Relaxed surfaces of WN39Nb6Ti30 (P-31m)

Miller indices refer to the conventional cell with roughly a = 5.2 Å, c = 32.2 Å. A slab's termination, or an adsorbate's site, needn't be the most stable one. Unless it was free, the lattice is the bulk crystal's, which may come from another functional.

A (0001) slab with N21Ti20 beyond the crystal's formula (N60Nb6Ti50W), relaxed in r2SCAN:
117
Lattice="5.1877 0 0 -2.5939 4.4927 0 0 0 63.995" pbc="T T F"
Ti 1.719 0 7.768
N 0.096 0 8.68
N 2.53 1.406 8.68
N -0.064 3.087 8.68
Ti 3.581 0 9.8
Ti 0.788 1.613 9.8
Ti 3.381 2.88 9.8
N 4.313 1.498 11.048
N 1.719 2.995 11.048
N 1.719 0 11.108
Ti 5.157 0 12.245
Ti 2.594 1.516 12.247
Ti 0 2.977 12.247
N 3.455 0 13.493
N 0.853 1.502 13.494
N 3.446 2.991 13.494
Ti 1.72 0 14.678
Ti 4.315 1.497 14.743
Ti 1.722 2.996 14.743
N 5.184 0 15.936
N 2.585 1.494 15.934
N -0.009 2.998 15.934
Ti 3.442 0 17.149
Ti 0.862 1.488 17.149
Ti -1.731 3.004 17.149
N 1.723 0 18.38
N 4.316 1.498 18.376
N 1.723 2.995 18.376
Ti 5.187 0 19.603
Ti 2.585 1.493 19.6
Ti -0.009 2.999 19.6
N 3.45 0 20.822
N 0.861 1.498 20.822
N 3.455 2.994 20.822
Ti 4.319 1.498 22.035
Ti 1.725 2.994 22.035
Ti 1.725 0 22.055
N 5.183 0 23.249
N 2.59 1.498 23.263
N -0.003 2.995 23.263
Ti 3.477 0 24.481
Ti 0.851 1.492 24.482
Ti 3.444 3.001 24.482
N 1.72 0 25.719
N 4.325 1.491 25.722
N 1.731 3.002 25.722
Ti 2.595 1.5 26.888
Ti 0.002 2.992 26.888
Ti 5.185 0 26.99
N 3.469 0 28.124
N 0.859 1.487 28.124
N -1.734 3.006 28.124
Nb 1.786 0 29.527
Nb -0.892 1.547 29.526
Nb 1.701 2.946 29.526
N 3.563 0 30.759
N 0.813 1.407 30.759
N -1.781 3.086 30.759
W 0 0 31.998
N 1.625 0 33.236
N 4.375 1.407 33.236
N 1.781 3.086 33.236
Nb 3.401 0 34.468
Nb 0.892 1.547 34.469
Nb 3.486 2.946 34.469
N 1.719 0 35.871
N 4.328 1.487 35.871
N 1.734 3.006 35.871
Ti 0.003 0 37.005
Ti 2.592 1.5 37.107
Ti -0.002 2.992 37.107
N 3.467 0 38.276
N 0.863 1.491 38.273
N -1.731 3.002 38.273
Ti 1.711 0 39.514
Ti -0.851 1.492 39.513
Ti 1.743 3.001 39.513
N 0.005 0 40.746
N 2.597 1.498 40.732
N 0.003 2.995 40.732
Ti 3.462 0 41.94
Ti 0.869 1.498 41.96
Ti -1.725 2.994 41.96
N 1.738 0 43.173
N -0.861 1.498 43.173
N 1.733 2.994 43.173
Ti 0.001 0 44.392
Ti 2.603 1.493 44.395
Ti 0.009 2.999 44.395
N 3.464 0 45.615
N 0.871 1.498 45.619
N -1.723 2.995 45.619
Ti 1.746 0 46.846
Ti 4.325 1.488 46.846
Ti 1.731 3.004 46.846
N 0.004 0 48.059
N 2.603 1.494 48.061
N 0.009 2.998 48.061
Ti 3.467 0 49.317
Ti 0.872 1.497 49.252
Ti -1.722 2.996 49.252
N 1.733 0 50.502
N -0.853 1.502 50.501
N 1.741 2.991 50.501
Ti 0.031 0 51.75
Ti 2.593 1.516 51.748
Ti 0 2.977 51.748
N 3.469 0 52.887
N 0.875 1.498 52.947
N -1.719 2.995 52.947
Ti 1.607 0 54.195
Ti -0.788 1.613 54.195
Ti 1.806 2.88 54.195
N 5.092 0 55.315
N 2.658 1.406 55.315
N 0.064 3.087 55.315
Ti 3.469 0 56.227
